Relaxed surfaces of AuInTe2 (I-42d)

Miller indices refer to the conventional cell with roughly a = 6.4 Å, c = 12.8 Å. A slab's termination, or an adsorbate's site, needn't be the most stable one. Unless it was free, the lattice is the bulk crystal's, which may come from another functional.

A (101) slab with H added as an adsorbate (Au4HIn4Te8), relaxed in RPBE with the first 8 atoms held:
17
Lattice="6.5912 0 0 -3.2956 7.3747 0 0 0 25.4761" pbc="T T F"
Te 1.256 5.18 6.293
Au 3.145 6.856 7.005
Au 2.981 3.769 7.72
Te 1.748 0.921 8.095
In 0.029 5.93 8.793
Te 4.854 3.69 9.605
In 0 1.478 10.342
Te 1.648 6.601 11.16
Au 3.223 4.339 11.986
Te 1.704 2.095 12.629
Au 3.614 0.017 13.472
Te -1.527 5.232 13.908
In -0.191 2.831 14.742
In 2.243 5.625 14.766
Te 4.662 0.941 15.865
H 2.652 2.709 16.637
Te 1.399 3.777 17.055

A (101) slab with H added as an adsorbate (Au4HIn4Te8), relaxed in RPBE with the first 8 atoms held:
17
Lattice="6.5912 0 0 -3.2956 7.3747 0 0 0 25.4761" pbc="T T F"
Te 1.615 3.58 6.013
Te 4.734 0.716 7.358
In 2.785 5.626 7.466
In -0.022 2.775 8.175
Te -1.561 5.13 9.106
Au 3.296 0.005 9.685
Te 1.737 2.217 10.423
Au 3.296 4.429 11.16
Te 1.578 6.554 11.789
In -0.024 1.354 12.571
Te -1.491 3.773 13.278
In 0.18 6.127 14.452
Te 1.13 0.594 15.091
Au 3.752 3.469 15.494
Au 2.612 6.191 15.931
Te 2.206 4.037 17.57
H 3.449 4.522 18.602

A (101) slab with S added as an adsorbate (Au4In4STe8), relaxed in RPBE with the first 8 atoms held:
17
Lattice="6.5912 0 0 -3.2956 7.3747 0 0 0 25.4761" pbc="T T F"
Te 1.615 3.58 6.013
Te 4.734 0.716 7.358
In 2.785 5.626 7.466
In -0.022 2.775 8.175
Te -1.561 5.13 9.106
Au 3.296 0.005 9.685
Te 1.737 2.217 10.423
Au 3.296 4.429 11.16
Te 1.641 6.56 11.87
In 0.089 1.345 12.672
Te -1.629 3.697 13.307
In 0.089 5.846 14.262
Te 1.961 0.944 14.835
Au 3.162 3.929 15.244
Au 0.196 0.071 16.51
Te 1.164 4.724 16.743
S 1.883 6.677 17.975

A (101) slab with S added as an adsorbate (Au4In4STe8), relaxed in RPBE with the first 8 atoms held:
17
Lattice="6.5912 0 0 -3.2956 7.3747 0 0 0 25.4761" pbc="T T F"
Te 1.615 3.58 6.013
Te 4.734 0.716 7.358
In 2.785 5.626 7.466
In -0.022 2.775 8.175
Te -1.561 5.13 9.106
Au 3.296 0.005 9.685
Te 1.737 2.217 10.423
Au 3.296 4.429 11.16
Te 1.632 6.555 11.918
In 0.067 1.387 12.647
Te -1.608 3.707 13.252
In -0.005 5.957 14.284
Te 1.858 1.065 14.866
Au 3.646 3.752 15.532
Au -2.932 6.863 16.332
S 0.164 5.062 16.645
Te 2.425 4.907 17.551

A (101) slab with S added as an adsorbate (Au4In4STe8), relaxed in RPBE with the first 8 atoms held:
17
Lattice="6.5912 0 0 -3.2956 7.3747 0 0 0 25.4761" pbc="T T F"
Te 1.615 3.58 6.013
Te 4.734 0.716 7.358
In 2.785 5.626 7.466
In -0.022 2.775 8.175
Te -1.561 5.13 9.106
Au 3.296 0.005 9.685
Te 1.737 2.217 10.423
Au 3.296 4.429 11.16
Te 1.606 6.551 11.849
In 0.033 1.36 12.612
Te -1.618 3.689 13.34
In -0.011 5.937 14.229
Te 1.649 0.855 14.91
Au 3.637 3.63 15.616
Au 2.879 6.99 15.874
S 0.932 5.977 16.679
Te 1.982 3.923 17.596
